Relaxed structures: P-1 HfZrO4(001) [baddeleyite (001)] on P4/nmm Ba2OTe(001)

1 cell of HfZrO4(001) on 1 of Ba2OTe(001), with [010] along [100]; the film is strained by −1.5% and −2.9% in the plane and +1.9% along its normal. The learned potential PET-MAD placed the film on the substrate, for up to three pairs of terminations. DFT then relaxed up to 6 Å on each side of the interface, with the rest of the substrate held and the rest of the film rigid, and the same atoms of each slab alone.

The interface (8 Ba, 8 Hf, 36 O, 4 Te and 8 Zr atoms), relaxed in r2SCAN+rVV10:
64
Lattice="5.0417 0 0 0 5.0417 0 0 0 53.76" pbc="T T F"
Ba 0.003 2.524 7.109
Te 2.523 0.003 7.431
O 0.005 2.526 9.489
Ba 5.036 0 10.395
Ba 2.514 2.521 10.391
O 2.521 0 11.272
Te 0 2.521 13.356
Ba 2.521 0 13.71
Ba 0 2.521 17.025
Te 2.521 0 17.379
O 0 2.521 19.464
Ba 5.036 0.001 20.348
Ba 2.518 2.525 20.347
O 2.51 5.037 21.207
Te 4.996 2.542 23.332
Ba 2.529 0.042 23.665
O 1.729 3.694 25.866
O 4.125 0.717 26.136
Zr 0.251 2.404 26.517
Hf 2.77 4.751 27.192
O 1.558 1.306 27.484
O 3.932 3.14 27.923
O 1.371 3.692 28.497
O 3.542 0.486 29.021
Hf 2.426 2.169 29.372
Zr 4.981 4.359 29.803
O 1.042 0.982 30.168
O 3.872 2.783 30.749
O 1.438 3.298 31.08
O 4.322 0.032 31.756
Zr 0.335 1.754 32.052
Hf 2.848 3.92 32.49
O 1.813 0.6 32.791
O 3.94 2.37 33.484
O 1.358 2.896 33.715
O 3.485 4.667 34.404
Hf 2.45 1.346 34.707
Zr 4.962 3.515 35.147
O 0.977 0.193 35.443
O 3.867 1.933 36.144
O 1.438 2.486 36.38
O 4.333 4.224 37.079
Zr 0.346 0.904 37.374
Hf 2.859 3.07 37.813
O 1.824 4.792 38.114
O 3.95 1.52 38.807
O 1.369 2.046 39.038
O 3.496 3.817 39.727
Hf 2.461 0.497 40.029
Zr 4.973 2.666 40.47
O 0.988 4.385 40.766
O 3.86 1.128 41.447
O 1.419 1.632 41.774
O 4.232 3.47 42.319
Zr 0.342 0.046 42.734
Hf 2.869 2.264 43.135
O 1.716 3.898 43.583
O 3.983 0.793 44.057
O 1.446 1.209 44.569
O 3.746 3.199 44.931
Hf 2.544 4.695 45.475
Zr 5.023 2.007 45.776
O 1.194 3.54 46.395
O 3.733 0.775 46.674

The strained slab of P-1 HfZrO4(001) [baddeleyite (001)] alone (8 Hf, 32 O and 8 Zr atoms), relaxed in r2SCAN+rVV10:
48
Lattice="5.0417 0 0 0 5.0417 0 0 0 34.56" pbc="T T F"
O 1.577 3.633 6.869
O 4.12 0.848 7.164
Zr 0.286 2.401 7.758
Hf 2.757 4.75 8.068
O 1.557 1.205 8.606
O 3.855 3.189 8.97
O 1.313 3.608 9.479
O 3.573 0.497 9.975
Hf 2.436 2.142 10.403
Zr 4.965 4.361 10.81
O 1.067 0.942 11.216
O 3.887 2.771 11.767
O 1.446 3.282 12.092
O 4.318 0.021 12.776
Zr 0.331 1.744 13.071
Hf 2.844 3.91 13.51
O 1.81 0.59 13.811
O 3.936 2.359 14.504
O 1.354 2.885 14.735
O 3.482 4.656 15.424
Hf 2.446 1.336 15.726
Zr 4.958 3.505 16.167
O 0.974 0.183 16.463
O 3.864 1.923 17.163
O 1.434 2.476 17.399
O 4.329 4.213 18.099
Zr 0.342 0.894 18.394
Hf 2.855 3.06 18.833
O 1.821 4.782 19.134
O 3.947 1.51 19.827
O 1.365 2.036 20.058
O 3.492 3.807 20.747
Hf 2.457 0.486 21.049
Zr 4.969 2.655 21.489
O 0.985 4.375 21.786
O 3.856 1.117 22.467
O 1.415 1.622 22.794
O 4.228 3.46 23.338
Zr 0.338 0.036 23.754
Hf 2.865 2.254 24.154
O 1.712 3.887 24.603
O 3.979 0.783 25.077
O 1.442 1.198 25.589
O 3.742 3.189 25.951
Hf 2.541 4.685 26.495
Zr 5.019 1.996 26.796
O 1.19 3.529 27.414
O 3.729 0.765 27.693

The interface (8 Ba, 8 Hf, 36 O, 4 Te and 8 Zr atoms), relaxed in r2SCAN+rVV10:
64
Lattice="5.0417 0 0 0 5.0417 0 0 0 53.76" pbc="T T F"
Ba 0.003 2.524 7.093
Te 2.523 0.003 7.415
O 0.005 2.526 9.473
Ba 5.036 0 10.379
Ba 2.514 2.521 10.375
O 2.521 0 11.256
Te 0 2.521 13.341
Ba 2.521 0 13.695
Ba 0 2.521 17.009
Te 2.521 0 17.363
O 0 2.521 19.448
Ba 2.521 2.512 20.332
Ba 0.001 5.037 20.333
O 2.523 5.019 21.191
Te 0.033 2.521 23.32
Ba 2.507 0.017 23.646
O 3.303 3.642 25.862
O 0.867 0.684 26.086
Hf 4.751 2.328 26.493
Zr 2.215 4.699 27.157
O 3.442 1.264 27.475
O 1.017 3.079 27.871
O 3.592 3.663 28.527
O 1.402 0.424 29.005
Zr 2.533 2.12 29.369
Hf 5.007 4.331 29.82
O 3.919 0.941 30.188
O 1.067 2.759 30.744
O 3.542 3.264 31.093
O 0.635 0.02 31.749
Hf 4.642 1.742 32.052
Zr 2.112 3.911 32.492
O 3.17 0.588 32.788
O 1.018 2.329 33.489
O 3.63 2.881 33.725
O 1.483 4.619 34.424
Zr 2.538 1.3 34.719
Hf 0.009 3.466 35.158
O 4.016 0.146 35.459
O 1.101 1.915 36.152
O 3.561 2.441 36.383
O 0.646 4.213 37.072
Hf 4.653 0.892 37.374
Zr 2.123 3.061 37.815
O 3.18 4.78 38.111
O 1.028 1.479 38.811
O 3.641 2.032 39.047
O 1.494 3.77 39.747
Zr 2.549 0.45 40.042
Hf 0.02 2.616 40.481
O 4.027 4.338 40.782
O 1.132 1.102 41.45
O 3.612 1.591 41.781
O 0.776 3.455 42.312
Hf 4.68 0.025 42.735
Zr 2.146 2.259 43.138
O 3.32 3.881 43.596
O 1.011 0.786 44.058
O 3.578 1.177 44.588
O 1.258 3.196 44.936
Zr 2.48 4.664 45.532
Hf 5.036 1.982 45.755
O 3.82 3.465 46.423
O 1.245 0.754 46.685

The strained slab of P-1 HfZrO4(001) [baddeleyite (001)] alone (8 Hf, 32 O and 8 Zr atoms), relaxed in r2SCAN+rVV10:
48
Lattice="5.0417 0 0 0 5.0417 0 0 0 34.56" pbc="T T F"
O 3.42 3.588 6.859
O 0.836 0.863 7.145
Hf 4.668 2.367 7.794
Zr 2.194 4.718 8.016
O 3.412 1.151 8.607
O 1.104 3.151 8.955
O 3.673 3.554 9.479
O 1.364 0.447 9.967
Zr 2.518 2.091 10.404
Hf 5.027 4.324 10.819
O 3.897 0.896 11.227
O 1.051 2.747 11.769
O 3.53 3.245 12.093
O 0.636 0.006 12.764
Hf 4.643 1.728 13.066
Zr 2.113 3.896 13.507
O 3.17 0.574 13.803
O 1.018 2.315 14.503
O 3.631 2.867 14.739
O 1.484 4.605 15.438
Zr 2.538 1.286 15.734
Hf 0.01 3.452 16.173
O 4.017 0.132 16.474
O 1.101 1.901 17.167
O 3.561 2.427 17.398
O 0.647 4.198 18.086
Hf 4.653 0.878 18.389
Zr 2.123 3.047 18.829
O 3.181 4.766 19.126
O 1.029 1.465 19.826
O 3.641 2.018 20.062
O 1.494 3.756 20.761
Zr 2.549 0.436 21.057
Hf 0.021 2.602 21.495
O 4.028 4.324 21.797
O 1.133 1.088 22.465
O 3.613 1.577 22.795
O 0.777 3.441 23.326
Hf 4.68 0.011 23.749
Zr 2.147 2.245 24.153
O 3.321 3.867 24.61
O 1.012 0.772 25.073
O 3.579 1.163 25.603
O 1.258 3.181 25.95
Zr 2.48 4.65 26.547
Hf 5.036 1.968 26.769
O 3.821 3.451 27.438
O 1.246 0.74 27.7
